Relaxed surfaces of MnCoAl5 (Cmcm)

Miller indices refer to the conventional cell with roughly a = 7.7 Å, b = 13.3 Å, c = 7.7 Å. A slab's termination, or an adsorbate's site, needn't be the most stable one. Unless it was free, the lattice is the bulk crystal's, which may come from another functional.

A (001) slab with Cl added as an adsorbate (80 Al, 1 Cl, 16 Co and 16 Mn atoms, net moment 0.5 μB), relaxed in r2SCAN with the first 57 atoms held:
113
Lattice="7.6089 0 0 0.0706 13.2307 0 0 0 29.9252" pbc="T T F"
Al 7.593 0.013 5.772
Al 7.499 2.464 6.523
Al 5.958 5.428 6.586
Al 1.816 5.595 6.62
Al 3.73 8.776 6.553
Al 2.303 12.011 6.559
Al 5.476 12.109 6.563
Al 6.195 9.657 7.647
Al 2.353 3.129 7.66
Co 0.111 4.427 7.718
Co 3.918 10.819 7.7
Al 3.81 0.626 7.792
Mn 1.345 0.815 7.809
Al 5.268 3.075 7.799
Al 0.047 7.175 7.837
Al 1.525 9.649 7.784
Mn 0.08 11.68 7.798
Co 6.194 0.835 7.909
Mn 3.856 5.125 7.884
Mn 5.173 7.393 7.903
Co 2.44 7.413 8.014
Al 7.592 2.648 9.34
Al 2.384 11.904 9.317
Al 5.371 11.923 9.315
Al 1.558 5.319 9.4
Al 6.137 5.296 9.368
Al 3.833 9.214 9.413
Al 7.603 0.005 9.791
Al 3.854 6.609 9.891
Al 2.269 1.29 10.231
Al 5.331 1.314 10.187
Al 0.077 10.624 10.214
Al 3.851 4.011 10.252
Al 1.563 7.923 10.253
Al 6.109 7.896 10.286
Mn 7.562 1.591 11.743
Al 6.069 3.551 11.741
Al 2.287 10.177 11.745
Co 1.469 12.432 11.721
Mn 6.283 12.452 11.738
Al 3.839 12.806 11.726
Co 3.827 2.205 11.753
Al 1.552 3.511 11.752
Mn 2.439 5.832 11.793
Co 5.26 5.795 11.79
Al 7.614 6.19 11.771
Mn 3.785 8.221 11.789
Co 0.049 8.848 11.775
Al 5.387 10.13 11.757
Al 2.274 1.292 13.258
Al 5.335 1.313 13.309
Al 3.845 4.011 13.27
Al 1.567 7.927 13.326
Al 6.106 7.906 13.273
Al 0.072 10.628 13.28
Al 7.607 0.001 13.698
Al 3.842 6.614 13.727
Al 6.116 5.305 14.126
Al 3.84 9.215 14.133
Al 2.345 11.922 14.093
Al 7.605 2.604 14.162
Al 1.564 5.323 14.173
Al 5.412 11.942 14.151
Al 3.831 0.427 15.647
Mn 1.404 0.789 15.628
Co 6.179 0.829 15.627
Al 6.129 9.717 15.646
Co 3.855 10.979 15.638
Mn 0.131 11.624 15.603
Al 2.29 3.107 15.686
Al 5.381 3.071 15.691
Co 7.624 4.412 15.688
Mn 3.886 5.036 15.703
Al 0.075 7.043 15.72
Co 2.448 7.407 15.72
Mn 5.236 7.399 15.705
Al 1.633 9.666 15.662
Al 5.397 11.939 17.112
Al 7.603 2.595 17.184
Al 1.572 5.329 17.217
Al 3.837 9.22 17.226
Al 2.346 11.917 17.151
Al 6.124 5.306 17.262
Al 7.656 13.228 17.498
Al 3.852 6.617 17.671
Al 7.665 10.63 17.899
Al 2.288 1.274 18.035
Al 5.317 1.28 18.05
Al 3.854 3.965 18.122
Al 1.504 7.965 18.14
Al 6.189 7.963 18.149
Co 1.372 12.335 19.412
Mn 7.592 1.428 19.538
Co 5.283 5.785 19.532
Mn 6.382 12.368 19.475
Mn 2.473 5.81 19.642
Al 3.847 12.612 19.564
Co 3.78 2.125 19.722
Al 6.139 3.468 19.655
Al 7.635 5.826 19.689
Mn 3.826 8.162 19.654
Al 2.379 10.199 19.725
Al 1.516 3.42 19.791
Co 7.631 9.347 19.773
Al 5.295 10.196 19.81
Al 2.036 0.931 20.792
Al 5.511 1.047 20.847
Al 1.502 7.841 20.824
Al 6.158 7.791 20.816
Al 3.924 4.139 20.894
Al 0.129 11.267 21.247
Al 3.908 6.612 21.603
Cl 0.326 11.353 23.362

A (001) slab with Cl added as an adsorbate (80 Al, 1 Cl, 16 Co and 16 Mn atoms, net moment 0.3 μB), relaxed in r2SCAN with the first 57 atoms held:
113
Lattice="7.6089 0 0 0.0706 13.2307 0 0 0 29.9252" pbc="T T F"
Al 7.593 0.013 5.772
Al 7.499 2.464 6.523
Al 5.958 5.428 6.586
Al 1.816 5.595 6.62
Al 3.73 8.776 6.553
Al 2.303 12.011 6.559
Al 5.476 12.109 6.563
Al 6.195 9.657 7.647
Al 2.353 3.129 7.66
Co 0.111 4.427 7.718
Co 3.918 10.819 7.7
Al 3.81 0.626 7.792
Mn 1.345 0.815 7.809
Al 5.268 3.075 7.799
Al 0.047 7.175 7.837
Al 1.525 9.649 7.784
Mn 0.08 11.68 7.798
Co 6.194 0.835 7.909
Mn 3.856 5.125 7.884
Mn 5.173 7.393 7.903
Co 2.44 7.413 8.014
Al 7.592 2.648 9.34
Al 2.384 11.904 9.317
Al 5.371 11.923 9.315
Al 1.558 5.319 9.4
Al 6.137 5.296 9.368
Al 3.833 9.214 9.413
Al 7.603 0.005 9.791
Al 3.854 6.609 9.891
Al 2.269 1.29 10.231
Al 5.331 1.314 10.187
Al 0.077 10.624 10.214
Al 3.851 4.011 10.252
Al 1.563 7.923 10.253
Al 6.109 7.896 10.286
Mn 7.562 1.591 11.743
Al 6.069 3.551 11.741
Al 2.287 10.177 11.745
Co 1.469 12.432 11.721
Mn 6.283 12.452 11.738
Al 3.839 12.806 11.726
Co 3.827 2.205 11.753
Al 1.552 3.511 11.752
Mn 2.439 5.832 11.793
Co 5.26 5.795 11.79
Al 7.614 6.19 11.771
Mn 3.785 8.221 11.789
Co 0.049 8.848 11.775
Al 5.387 10.13 11.757
Al 2.274 1.292 13.258
Al 5.335 1.313 13.309
Al 3.845 4.011 13.27
Al 1.567 7.927 13.326
Al 6.106 7.906 13.273
Al 0.072 10.628 13.28
Al 7.607 0.001 13.698
Al 3.842 6.614 13.727
Al 6.113 5.303 14.116
Al 3.838 9.216 14.147
Al 2.344 11.919 14.1
Al 7.604 2.605 14.155
Al 1.566 5.325 14.167
Al 5.412 11.941 14.152
Al 3.835 0.429 15.649
Mn 1.402 0.785 15.63
Co 6.189 0.823 15.633
Mn 0.124 11.625 15.635
Al 2.288 3.105 15.673
Al 5.382 3.069 15.683
Co 7.621 4.413 15.672
Mn 3.884 5.025 15.692
Al 0.071 7.038 15.697
Co 2.437 7.41 15.705
Mn 5.24 7.39 15.684
Al 1.623 9.668 15.68
Al 6.131 9.715 15.665
Co 3.864 10.997 15.652
Al 5.413 11.959 17.133
Al 7.599 2.606 17.169
Al 1.567 5.329 17.2
Al 6.124 5.308 17.244
Al 3.833 9.211 17.204
Al 2.348 11.926 17.165
Al 7.596 0.009 17.531
Al 3.848 6.611 17.639
Al 2.28 1.294 18.018
Al 0.078 10.634 18.008
Al 5.319 1.325 18.053
Al 3.862 3.967 18.1
Al 1.538 7.945 18.104
Al 6.151 7.935 18.099
Co 1.468 12.426 19.406
Mn 7.595 1.505 19.531
Co 5.259 5.804 19.535
Mn 6.357 12.462 19.525
Al 6.206 3.566 19.626
Mn 2.489 5.802 19.63
Al 7.636 6.043 19.636
Mn 3.862 8.172 19.594
Al 2.41 10.202 19.624
Al 3.866 12.681 19.59
Co 3.73 2.159 19.7
Co 7.613 9.022 19.713
Al 1.49 3.486 19.762
Al 5.321 10.194 19.795
Al 2.009 1.013 20.8
Al 5.508 1.208 20.84
Al 1.655 7.882 20.834
Al 3.958 4.12 20.88
Al 6.059 7.801 20.889
Al 0.189 11.053 20.865
Al 3.895 6.593 21.54
Cl 5.389 7.278 23.162

A (001) slab (80 Al, 16 Co and 16 Mn atoms, net moment 0.4 μB), relaxed in r2SCAN with the first 57 atoms held:
112
Lattice="7.6089 0 0 0.0706 13.2307 0 0 0 29.9252" pbc="T T F"
Al 7.593 0.013 5.772
Al 7.499 2.464 6.523
Al 5.958 5.428 6.586
Al 1.816 5.595 6.62
Al 3.73 8.776 6.553
Al 2.303 12.011 6.559
Al 5.476 12.109 6.563
Al 6.195 9.657 7.647
Al 2.353 3.129 7.66
Co 0.111 4.427 7.718
Co 3.918 10.819 7.7
Al 3.81 0.626 7.792
Mn 1.345 0.815 7.809
Al 5.268 3.075 7.799
Al 0.047 7.175 7.837
Al 1.525 9.649 7.784
Mn 0.08 11.68 7.798
Co 6.194 0.835 7.909
Mn 3.856 5.125 7.884
Mn 5.173 7.393 7.903
Co 2.44 7.413 8.014
Al 7.592 2.648 9.34
Al 2.384 11.904 9.317
Al 5.371 11.923 9.315
Al 1.558 5.319 9.4
Al 6.137 5.296 9.368
Al 3.833 9.214 9.413
Al 7.603 0.005 9.791
Al 3.854 6.609 9.891
Al 2.269 1.29 10.231
Al 5.331 1.314 10.187
Al 0.077 10.624 10.214
Al 3.851 4.011 10.252
Al 1.563 7.923 10.253
Al 6.109 7.896 10.286
Mn 7.562 1.591 11.743
Al 6.069 3.551 11.741
Al 2.287 10.177 11.745
Co 1.469 12.432 11.721
Mn 6.283 12.452 11.738
Al 3.839 12.806 11.726
Co 3.827 2.205 11.753
Al 1.552 3.511 11.752
Mn 2.439 5.832 11.793
Co 5.26 5.795 11.79
Al 7.614 6.19 11.771
Mn 3.785 8.221 11.789
Co 0.049 8.848 11.775
Al 5.387 10.13 11.757
Al 2.274 1.292 13.258
Al 5.335 1.313 13.309
Al 3.845 4.011 13.27
Al 1.567 7.927 13.326
Al 6.106 7.906 13.273
Al 0.072 10.628 13.28
Al 7.607 0.001 13.698
Al 3.842 6.614 13.727
Al 6.114 5.303 14.115
Al 3.839 9.22 14.146
Al 2.344 11.919 14.097
Al 7.605 2.604 14.158
Al 1.565 5.323 14.166
Al 5.413 11.941 14.154
Mn 1.402 0.782 15.631
Co 6.189 0.822 15.633
Mn 0.127 11.625 15.636
Al 3.835 0.423 15.653
Al 2.288 3.104 15.675
Al 5.38 3.065 15.684
Co 7.619 4.413 15.673
Mn 3.886 5.026 15.683
Al 0.072 7.039 15.702
Co 2.443 7.412 15.705
Mn 5.237 7.393 15.687
Al 1.624 9.669 15.68
Al 6.132 9.716 15.667
Co 3.859 11 15.65
Al 5.41 11.95 17.139
Al 7.6 2.605 17.172
Al 1.57 5.324 17.197
Al 6.117 5.301 17.242
Al 3.833 9.222 17.21
Al 2.347 11.923 17.174
Al 7.596 0.007 17.532
Al 3.846 6.612 17.639
Al 2.282 1.295 18.026
Al 0.077 10.633 18.011
Al 5.315 1.317 18.056
Al 3.855 3.966 18.088
Al 1.523 7.943 18.11
Al 6.147 7.923 18.112
Co 1.469 12.436 19.412
Mn 7.595 1.488 19.541
Co 5.255 5.778 19.517
Mn 6.348 12.452 19.518
Al 6.181 3.539 19.628
Mn 2.492 5.803 19.614
Al 7.638 5.988 19.633
Mn 3.825 8.171 19.626
Al 2.386 10.2 19.643
Al 3.863 12.674 19.592
Co 3.735 2.182 19.706
Co 7.595 9.032 19.726
Al 1.487 3.488 19.761
Al 5.32 10.191 19.78
Al 2.025 1.025 20.808
Al 5.496 1.186 20.843
Al 3.945 4.148 20.896
Al 6.044 7.737 20.861
Al 1.601 7.84 20.863
Al 0.178 11.068 20.871
Al 3.854 6.6 21.644
